Relaxed surfaces of Nd3Rb3S5Se (P63)

Miller indices refer to the conventional cell with roughly a = 7.3 Å, c = 15.6 Å. A slab's termination, or an adsorbate's site, needn't be the most stable one. Unless it was free, the lattice is the bulk crystal's, which may come from another functional.

A (0001) slab (12 Nd, 12 Rb, 20 S and 4 Se atoms), relaxed in r2SCAN with the first 18 atoms held:
48
Lattice="7.3109 0 0 0 12.6628 0 0 0 31.619" pbc="T T F"
S 1.215 2.123 13.376
S 4.886 4.218 13.376
S 1.209 6.323 13.376
S 4.871 8.454 13.376
S 1.231 10.549 13.376
S 4.865 12.654 13.376
Rb 6.167 2.11 15.809
Rb 2.399 4.286 15.809
Rb 6.055 6.266 15.809
Rb 2.512 8.442 15.809
Rb 6.055 10.617 15.809
Rb 2.399 12.598 15.809
Se 3.655 2.11 18.04
Se 0 8.442 18.04
S 0 0 18.169
S 0 4.221 18.168
S 3.655 6.331 18.169
S 3.655 10.552 18.168
Rb 2.189 0.298 8.186
Rb 2.192 8.144 8.186
Rb 4.742 4.221 8.287
Se 0.046 4.221 10.1
Se 3.586 10.552 10.084
S 3.649 2.102 10.32
S 3.649 6.339 10.322
S 0.019 0.007 10.359
S 0.019 8.435 10.356
Nd 6.106 10.551 11.729
Nd 6.096 2.077 11.809
Nd 2.455 4.22 11.843
Nd 6.097 6.366 11.808
Nd 2.42 0.008 11.923
Nd 2.419 8.435 11.923
Nd 1.226 10.582 19.602
Nd 1.167 2.111 19.735
Nd 4.912 4.252 19.684
Nd 1.216 6.303 19.733
Nd 4.856 8.455 19.729
Nd 4.904 12.621 19.733
S 6.07 2.106 21.206
S 6.093 6.351 21.209
S 2.404 8.468 21.24
S 6.123 10.536 21.193
S 2.422 12.643 21.242
S 2.475 4.212 21.264
Rb 3.704 2.027 23.194
Rb 3.709 6.418 23.191
Rb 1.089 10.552 23.291

A (11-20) slab (18 Nd, 18 Rb, 30 S and 6 Se atoms), relaxed in r2SCAN with the first 24 atoms held:
72
Lattice="12.6628 0 0 0 15.719 0 0 0 28.1029" pbc="T T F"
Nd 0.03 1.566 12.816
Nd 8.413 1.566 12.816
Rb 4.286 5.523 12.795
Rb 12.598 5.523 12.795
S 0.009 10.949 12.842
S 4.209 10.949 12.836
S 8.445 10.949 12.821
Nd 4.22 1.566 12.867
Rb 8.442 5.523 12.908
S 2.11 0.022 14.051
S 6.331 0.023 14.051
Se 2.11 7.754 14.051
S 6.331 7.883 14.051
S 10.552 7.881 14.051
Se 10.552 15.613 14.051
Nd 8.442 9.426 15.236
Rb 4.221 13.382 15.195
S 4.218 3.089 15.282
S 8.454 3.089 15.267
S 12.654 3.089 15.261
Nd 4.25 9.426 15.287
Nd 12.633 9.426 15.286
Rb 0.065 13.382 15.307
Rb 8.377 13.382 15.307
S 4.218 3.402 8.313
S 8.454 3.413 8.285
S 12.655 3.411 8.299
Rb 6.29 5.977 8.583
Rb 10.593 5.983 8.573
Rb 2.112 5.973 8.734
Nd 6.355 2.018 9.348
Nd 2.091 2.011 9.354
Nd 10.549 2.01 9.382
Se 4.223 0.055 10.318
Se 8.442 8.029 10.254
S 8.448 0.198 10.361
S 12.655 0.197 10.365
S 0.005 8.038 10.381
S 4.215 8.029 10.387
Rb 10.548 13.55 11.34
Rb 2.031 13.529 11.488
Rb 6.414 13.527 11.477
Nd 2.111 9.268 11.698
Nd 6.291 9.278 11.744
Nd 10.592 9.28 11.746
S 2.125 3.184 11.822
S 6.326 3.174 11.821
S 10.543 3.168 11.847
S 2.12 11.028 16.256
S 6.337 11.034 16.282
S 10.538 11.044 16.281
Nd 2.071 1.421 16.357
Nd 6.372 1.418 16.359
Nd 10.552 1.408 16.404
Rb 6.248 5.668 16.626
Rb 10.632 5.669 16.615
Rb 2.115 5.69 16.763
S 8.448 0.169 17.716
S 12.657 0.178 17.722
S 0.008 8.057 17.738
S 4.215 8.058 17.742
Se 4.22 0.17 17.849
Se 8.44 7.914 17.785
Nd 2.114 9.87 18.721
Nd 10.572 9.871 18.749
Nd 6.308 9.877 18.755
Rb 10.551 13.832 19.369
Rb 2.069 13.842 19.53
Rb 6.373 13.837 19.52
S 0.008 11.271 19.803
S 4.209 11.272 19.818
S 8.445 11.261 19.79

A (0001) slab (6 Nd, 6 Rb, 10 S and 2 Se atoms), relaxed in r2SCAN with the first 12 atoms held:
24
Lattice="7.3109 0 0 -3.6554 6.3314 0 0 0 31.4912" pbc="T T F"
Rb -1.143 2.11 13.451
Rb 2.399 4.286 13.451
Rb -1.256 6.266 13.451
Se 3.655 2.11 15.682
S 0 0 15.811
S 0 4.221 15.809
Nd 1.185 2.111 17.354
Nd -2.42 4.25 17.354
Nd 1.235 6.302 17.354
S 2.446 0.009 18.877
S 6.08 2.114 18.877
S 2.44 4.209 18.877
S 0 0 7.965
S 3.655 2.11 7.963
Nd 2.281 0.272 9.46
Nd 5.935 1.839 9.46
Nd 2.75 4.22 9.46
S 1.137 2.256 10.898
S -2.27 4.219 10.898
S 1.133 6.188 10.898
Rb 4.983 0.191 21.419
Rb 1.329 1.92 21.419
Rb 4.654 4.22 21.419
Se 0 4.221 23.01

A (11-22) slab (24 Nd, 24 Rb, 40 S and 8 Se atoms), relaxed in r2SCAN with the first 33 atoms held:
96
Lattice="12.6628 0 0 0 17.336 0 0 0 29.4087" pbc="T T F"
Rb 4.286 0.913 12.499
Rb 12.598 0.913 12.499
Rb 8.442 0.865 12.601
Nd 2.111 4.964 13.044
Nd 6.302 4.943 13.089
Nd 10.581 4.942 13.09
S 4.218 14.993 13.728
S 8.454 15 13.714
S 12.654 15.002 13.709
Nd 2.081 13.111 14.164
Nd 6.361 13.111 14.164
Nd 10.552 13.09 14.21
Se 2.11 2.406 14.579
S 6.331 2.523 14.633
S 10.552 2.522 14.633
Se 4.221 11.074 14.579
S 0 11.191 14.633
S 8.442 11.19 14.633
Rb 10.552 8.569 14.675
S 0.009 5.813 14.83
S 4.209 5.815 14.824
S 8.445 5.822 14.81
Rb 2.046 8.521 14.777
Rb 6.396 8.521 14.777
Rb 6.266 16.707 15.814
Rb 10.617 16.707 15.814
Rb 2.11 16.66 15.916
Nd 4.25 3.401 16.405
Nd 8.442 3.422 16.358
Nd 12.633 3.401 16.404
S 2.123 13.458 17.028
S 6.323 13.461 17.023
S 10.549 13.452 17.042
Se 2.112 5.449 8.016
S 6.34 5.486 8.171
S 10.543 5.467 8.174
Rb 6.28 2.375 9.009
Rb 10.603 2.362 9.022
Rb 2.111 2.333 9.165
Nd 4.25 6.133 9.742
Nd 12.632 6.132 9.737
Nd 8.444 6.163 9.709
S 2.123 16.521 10.449
S 6.321 16.518 10.429
S 10.55 16.511 10.447
Nd 4.221 14.747 11.012
Nd 0.024 14.774 10.984
Nd 8.419 14.776 10.982
Se 10.552 12.683 11.226
Se 8.441 3.803 11.309
Rb 4.22 10.151 11.273
S 2.115 12.8 11.323
S 6.327 12.8 11.324
S 0.001 3.915 11.362
S 4.22 3.914 11.362
Rb 0.069 10.103 11.373
Rb 8.373 10.105 11.387
S 2.113 7.345 11.458
S 6.329 7.344 11.487
S 10.553 7.345 11.48
Nd 4.223 11.536 17.513
Nd 0.027 11.558 17.468
Nd 8.413 11.552 17.465
Se 10.554 9.513 17.862
S 2.11 9.628 17.932
S 6.33 9.623 17.929
S 2.117 4.428 17.991
S 6.338 4.427 18.015
S 10.539 4.437 18.02
Se 8.44 0.883 18.137
S 0.007 1.02 18.16
S 4.215 1.018 18.164
Rb 4.218 6.984 18.246
Rb 0.051 6.939 18.309
Rb 8.394 6.944 18.308
Rb 4.243 15.028 19.236
Rb 12.636 15.035 19.234
Rb 8.438 14.968 19.27
Nd 2.114 2.377 19.74
Nd 6.303 2.381 19.778
Nd 10.576 2.378 19.771
S 4.225 11.905 20.289
S 8.457 11.898 20.272
S 12.644 11.921 20.27
Nd 2.073 10.032 20.652
Nd 6.368 10.019 20.652
Nd 10.554 9.99 20.685
S 0.01 3.169 21.335
S 4.207 3.164 21.347
S 8.445 3.164 21.317
S 8.45 8.28 21.373
S 12.66 8.287 21.373
Se 4.217 8.219 21.485
Rb 10.552 5.736 22.045
Rb 2.064 5.677 22.189
Rb 6.379 5.679 22.177
